Relaxed surfaces of K2GaAlSe4 (I-42m)

Miller indices refer to the conventional cell with roughly a = 8.1 Å, c = 6.5 Å. A slab's termination, or an adsorbate's site, needn't be the most stable one. Unless it was free, the lattice is the bulk crystal's, which may come from another functional.

A (110) slab (3 Al, 3 Ga, 6 K and 12 Se atoms), relaxed in r2SCAN:
24
Lattice="6.4645 0 0 3.2322 5.7032 0 0 0 32.6696" pbc="T T F"
K 6.463 2.825 8.142
Se 8.064 5.697 8.784
Al 3.239 0.026 10.623
Se 1.618 1.801 10.647
Ga 3.228 5.679 10.628
Se 4.871 3.907 10.651
Se 4.836 0.005 12.433
K 3.233 2.855 13.486
K 6.466 2.857 13.481
Se 1.604 0.004 14.521
Ga 3.232 0.004 16.335
Al 6.466 0.005 16.335
Se 4.861 1.817 16.335
Se 8.094 3.895 16.335
Se 1.604 0.004 18.148
K 3.233 2.855 19.183
K 6.466 2.857 19.189
Se 4.836 0.005 20.236
Al 3.239 0.026 22.047
Se 1.618 1.801 22.022
Se 4.871 3.907 22.018
Ga 3.228 5.679 22.042
Se 8.064 5.697 23.886
K 6.463 2.825 24.528

A (110) slab (3 Al, 3 Ga, 6 K and 12 Se atoms), relaxed in r2SCAN with the first 11 atoms held:
24
Lattice="6.4645 0 0 3.2322 5.7032 0 0 0 31.6314" pbc="T T F"
Se 4.836 0 12.445
K 3.232 2.852 13.483
K 6.464 2.852 13.483
Se 1.603 0 14.521
Al 0 0 16.335
Ga 3.232 0 16.335
Se 4.861 1.813 16.335
Se 8.093 3.89 16.335
Se 1.603 0 18.148
K 3.232 2.852 19.186
K 6.464 2.852 19.186
K 6.495 2.743 7.964
K 3.263 2.96 7.964
Se 4.809 0 8.739
Al 3.256 0 10.641
Se 1.654 1.81 10.594
Se 4.886 3.893 10.594
Ga 6.457 0 10.653
Se 4.85 0 20.082
Al 3.256 0 21.945
Se 1.64 1.794 21.922
Se 4.872 3.91 21.922
Ga 0.003 0 21.974
Se 4.847 0 23.722

A (100) slab (3 Al, 3 Ga, 6 K and 12 Se atoms), relaxed in r2SCAN:
24
Lattice="6.4645 0 0 0 8.0655 0 0 0 26.1901" pbc="T T F"
Se 1.631 1.333 7.764
Se 4.833 6.733 7.764
Ga 0 0 8.966
Al 3.232 0 8.979
K 0 4.033 9.147
K 3.232 4.033 9.227
Se 4.838 1.295 10.274
Se 1.626 6.771 10.274
Se 1.601 2.735 11.832
Se 4.863 5.33 11.832
K 0 0 13.095
K 3.232 0 13.095
Al 0 4.033 13.095
Ga 3.232 4.033 13.095
Se 4.863 2.735 14.358
Se 1.601 5.33 14.358
Se 1.626 1.295 15.916
Se 4.838 6.771 15.916
K 0 4.033 17.043
K 3.232 4.033 16.963
Ga 0 0 17.224
Al 3.232 0 17.212
Se 4.833 1.333 18.426
Se 1.631 6.733 18.426

A (301) slab (5 Al, 5 Ga, 10 K and 20 Se atoms), relaxed in r2SCAN with the first 14 atoms held:
40
Lattice="8.0655 0 0 4.0328 10.5019 0 0 0 27.8575" pbc="T T F"
K 4.033 2.984 12.062
Al 8.066 2.984 12.062
Se 1.282 1.012 12.63
Se 6.783 7.965 12.745
K 4.033 5.969 13.303
Ga 8.066 5.969 13.303
Se 6.783 3.973 13.862
Se 5.315 0.424 13.976
K 4.033 8.953 14.544
Al 8.066 8.953 14.544
Se 9.348 6.98 15.113
Se 2.75 3.432 15.227
Ga 4.033 1.436 15.786
K 8.066 1.436 15.786
K 8.302 1.854 7.522
Se 2.625 6.698 7.744
Se 3.124 2.54 8.557
Ga 3.462 4.748 8.772
Se 5.282 9.558 8.978
K 7.955 7.043 9.543
Al 3.929 7.655 9.538
Se 5.139 5.666 10.19
Se 6.743 2.017 10.293
K 7.992 10.489 10.743
Ga 8.037 0.038 10.839
Se 10.709 8.591 11.34
Se 9.378 4.931 11.526
Se 6.759 9.965 16.328
Se 5.439 6.296 16.473
Al 4.076 4.378 17.006
K 8.153 4.425 17.113
Se 5.363 2.42 17.562
Se 11.031 9.277 17.657
Ga 4.182 7.26 18.299
K 8.251 7.853 18.318
Se 2.82 5.348 18.859
Al 4.71 10.158 18.978
Se 0.956 1.863 19.227
Se 5.524 8.252 20.074
K 3.794 2.542 20.348
